Relaxed surfaces of HfFeSi (Pnma)

Miller indices refer to the conventional cell with roughly a = 6.2 Å, b = 3.9 Å, c = 7.0 Å. A slab's termination, or an adsorbate's site, needn't be the most stable one. Unless it was free, the lattice is the bulk crystal's, which may come from another functional.

A (101) slab (8 Fe, 8 Hf and 8 Si atoms), relaxed in r2SCAN:
24
Lattice="3.9701 0 0 0 9.3197 0 0 0 22.5816" pbc="T T F"
Si 2.978 1.92 7.535
Hf 2.978 8.474 7.613
Hf 0.993 3.998 7.733
Fe 0.993 6.773 8.177
Si 2.978 5.745 8.389
Fe 0.993 1.522 8.529
Fe 2.978 3.468 9.31
Si 0.993 8.625 9.435
Fe 2.978 7.565 10.013
Hf 2.978 0.949 10.336
Si 0.993 2.861 10.414
Hf 0.993 5.699 10.437
Hf 2.978 3.621 12.144
Si 2.978 6.459 12.167
Hf 0.993 8.37 12.245
Fe 0.993 1.755 12.569
Si 2.978 0.694 13.147
Fe 0.993 5.852 13.272
Fe 2.978 7.798 14.052
Si 0.993 3.574 14.193
Fe 2.978 2.547 14.404
Hf 2.978 5.322 14.848
Hf 0.993 0.846 14.968
Si 0.993 7.399 15.047

A (101) slab with H added as an adsorbate (16 Fe, 1 H, 16 Hf and 16 Si atoms), relaxed in r2SCAN with the first 24 atoms held:
49
Lattice="7.9402 0 0 0 9.3197 0 0 0 22.5816" pbc="T T F"
Si 2.978 1.92 6.285
Si 6.948 1.92 6.285
Hf 2.978 8.474 6.363
Hf 6.948 8.474 6.363
Hf 0.993 3.998 6.483
Hf 4.963 3.998 6.483
Fe 0.993 6.773 6.927
Fe 4.963 6.773 6.927
Si 2.978 5.745 7.139
Si 6.948 5.745 7.139
Fe 0.993 1.522 7.279
Fe 4.963 1.522 7.279
Fe 2.978 3.468 8.06
Fe 6.948 3.468 8.06
Si 0.993 8.625 8.185
Si 4.963 8.625 8.185
Fe 2.978 7.565 8.763
Fe 6.948 7.565 8.763
Hf 2.978 0.949 9.086
Hf 6.948 0.949 9.086
Si 0.993 2.861 9.164
Si 4.963 2.861 9.164
Hf 0.993 5.699 9.187
Hf 4.963 5.699 9.187
Hf 2.978 3.626 10.881
Hf 6.948 3.619 10.897
Si 6.948 6.448 10.919
Si 2.978 6.462 10.916
Hf 0.983 8.365 11.003
Hf 4.972 8.365 11.003
Fe 1.007 1.758 11.33
Fe 4.948 1.758 11.33
Si 2.978 0.69 11.864
Si 6.948 0.694 11.906
Fe 0.997 5.841 12.017
Fe 4.958 5.841 12.017
Fe 2.978 7.798 12.793
Fe 6.948 7.787 12.802
Si 1 3.563 12.928
Si 4.955 3.563 12.928
Fe 2.978 2.497 13.223
Fe 6.948 2.546 13.154
Hf 2.978 5.307 13.594
Hf 6.948 5.296 13.6
Hf 0.996 0.846 13.739
Hf 4.959 0.846 13.739
Si 0.994 7.386 13.795
Si 4.961 7.386 13.795
H 2.978 1.59 14.572
